Relaxed structures: Fm-3m NiSi2(111) on P63/mmc BN(0001)

3 cells of NiSi2(111) on 7 of BN(0001), with [11-2] along [5-4-10]; the film is strained by +0.6% and +0.6% in the plane and −0.2% along its normal. The learned potential PET-MAD placed the film on the substrate, for up to three pairs of terminations. DFT then relaxed up to 6 Å on each side of the interface, with the rest of the substrate held and the rest of the film rigid, and the same atoms of each slab alone.

The strained slab of Fm-3m NiSi2(111) alone (12 Ni and 24 Si atoms), relaxed in r2SCAN+rVV10:
36
Lattice="-1.2511 6.5011 0 -5.0046 -4.3341 0 0 0 24" pbc="T T F"
Si -5.006 -4.323 6.672
Si -3.755 -0.711 6.672
Si -2.503 2.901 6.672
Ni -1.67 -1.433 7.39
Ni -4.172 1.456 7.39
Ni -0.419 2.179 7.39
Si -3.338 -2.878 8.086
Si -5.84 0.012 8.086
Si -2.087 0.734 8.086
Si -1.671 -1.433 9.668
Si -4.174 1.456 9.668
Si -0.42 2.178 9.668
Ni -3.337 -2.879 10.445
Ni -5.84 0.011 10.445
Ni -2.086 0.733 10.445
Si -5.003 -4.324 11.215
Si -3.752 -0.712 11.215
Si -2.501 2.899 11.215
Si -3.338 -2.879 12.783
Si -2.087 0.733 12.783
Si -0.836 4.345 12.783
Ni -3.756 -0.711 13.523
Ni -0.003 0.011 13.523
Ni -2.505 2.901 13.523
Si -1.67 -1.434 14.31
Si -4.173 1.455 14.31
Si -0.419 2.178 14.31
Si -3.757 -0.707 15.886
Si -0.004 0.015 15.886
Si -2.506 2.904 15.886
Ni -1.672 -1.43 16.596
Ni -4.175 1.46 16.596
Ni -0.421 2.182 16.596
Si -3.339 -2.875 17.35
Si -2.088 0.737 17.35
Si -0.837 4.348 17.35
